Relaxed crystal structures

PbAu2Cl8 (I422), relaxed in r2SCAN+rVV10:
{"group": "I422", "cell": {"a": 6.871, "c": 12.326}, "sites": [["Pb", "2a", 0, 0, 0], ["Au", "4d", 0, 0.5, 0.25], ["Cl", "16k", 0.1639, 0.3237, 0.6199]]}

AuCl (I41/amd), relaxed in r2SCAN+rVV10:
{"group": "I4_1/amd", "origin": 2, "cell": {"a": 6.722, "c": 8.588}, "sites": [["Au", "8c", 0, 0, 0], ["Cl", "8e", 0, 0.25, 0.1844]]}

AuCl (P42/ncm), relaxed in r2SCAN+rVV10:
{"group": "P4_2/ncm", "origin": 2, "cell": {"a": 4.225, "c": 10.872}, "sites": [["Au", "4d", 0, 0, 0], ["Cl", "4e", 0.25, 0.25, 0.1649]]}

AuCl (Cmme), relaxed in r2SCAN+rVV10:
{"group": "Cmme", "cell": {"a": 5.955, "b": 5.997, "c": 5.464}, "sites": [["Au", "4c", 0, 0, 0], ["Cl", "4g", 0, 0.25, 0.3274]]}

AuCl (P42/ncm), relaxed in r2SCAN+rVV10:
{"group": "P4_2/ncm", "origin": 2, "cell": {"a": 4.222, "c": 21.837}, "sites": [["Au", "8i", -0.0004, -0.0004, 0.1255], ["Cl", "4e", 0.25, 0.25, 0.2076], ["Cl", "4e", 0.25, 0.25, 0.9567]]}

AuCl (Cmme), relaxed in r2SCAN+rVV10:
{"group": "Cmme", "cell": {"a": 5.966, "b": 5.98, "c": 16.35}, "sites": [["Au", "4e", 0.25, 0.25, 0], ["Au", "8m", 0, 0.0003, 0.3325], ["Cl", "4g", 0, 0.25, 0.1098], ["Cl", "4g", 0, 0.25, 0.4423], ["Cl", "4g", 0, 0.25, 0.777]]}

AuCl (Cmme), relaxed in r2SCAN:
{"group": "Cmme", "cell": {"a": 6.068, "b": 6.083, "c": 17.107}, "sites": [["Au", "4e", 0.25, 0.25, 0], ["Au", "8m", 0, 0.0003, 0.3317], ["Cl", "4g", 0, 0.25, 0.1036], ["Cl", "4g", 0, 0.25, 0.4353], ["Cl", "4g", 0, 0.25, 0.7716]]}
